Cubic Cu6SnSb from first principles

Cu6SnSb was modelled from Rh6SnSb (Fm-3m; itself a constructed crystal) by replacing Rh by Cu.

How was it computed?
r2SCAN: meta-GGA DFT (our DFT code), gave the structure
PBEsol: plane-wave DFT (our DFT code), relaxed for itself
PET-OMat-S: machine-learned potential, relaxed for itself

Computing times, on virtual CPUs of a shared AMD EPYC server
Method | k-points | One run
r2SCAN (our DFT code) | 8×8×8 | 33 s on 1 CPU
PBEsol (our DFT code) | 8×8×8 | 20 s on 1 CPU
TPSS (VASP) | 8×8×8 | not given
mBEEF (VASP) | 8×8×8 | not given
HSE06 (our DFT code) | 7×7×7 | 29 s on 8 CPUs
PET-OMat-S | n/a | under 1 s on 1 CPU
One run is the wall time to compute the 8-atom cell from scratch, at fixed geometry with those k-points, plus any analysis of its bands, orbitals and charges, which differs between methods.

The resistivity is only the part that phonons cause in a perfect, ordered crystal, by the Boltzmann equation with harmonic phonons and no thermal expansion. In tests, half of 74 compounds measured 1.1 to 2 times r2SCAN's value, or 1.2 to 2.1 times PBEsol's, in part from their defects. A quarter measured more, carbides often several times as much, and a few about a third less than was computed.

Where are the atoms?
The crystal is cubic (Fm-3m). Its primitive cell in extended XYZ format, in Å:
8
Lattice="0 3.8479 3.8479 3.8479 0 3.8479 3.8479 3.8479 0" pbc="T T T"
Cu 0 1.924 1.924
Cu 1.924 3.848 1.924
Cu 3.848 1.924 1.924
Cu 1.924 0 1.924
Cu 1.924 1.924 3.848
Cu 1.924 1.924 0
Sn 0 0 0
Sb 3.848 3.848 3.848

What is known of its stability?
At 0 K, r2SCAN finds no imaginary vibration in a supercell of 64 atoms. In r2SCAN it is unstable against its elements.

What does the calculation predict?
Formation energy (eV/atom): r2SCAN gives 0.098, PBEsol gives 0.055, PET-OMat-S gives 0.067
Volume per atom (Å³): r2SCAN gives 14.24, PBEsol gives 14.01, PET-OMat-S gives 14.69
Resistivity from phonons at 300 K (mean over directions), in μΩ cm: r2SCAN gives 7.5, PBEsol gives 7.2
Bulk modulus (GPa): PBEsol gives 130, PET-OMat-S gives 107

It has no band gap in r2SCAN, and the states at the Fermi level are mainly Cu d, Sb p and Sn p. It has none in HSE06 either.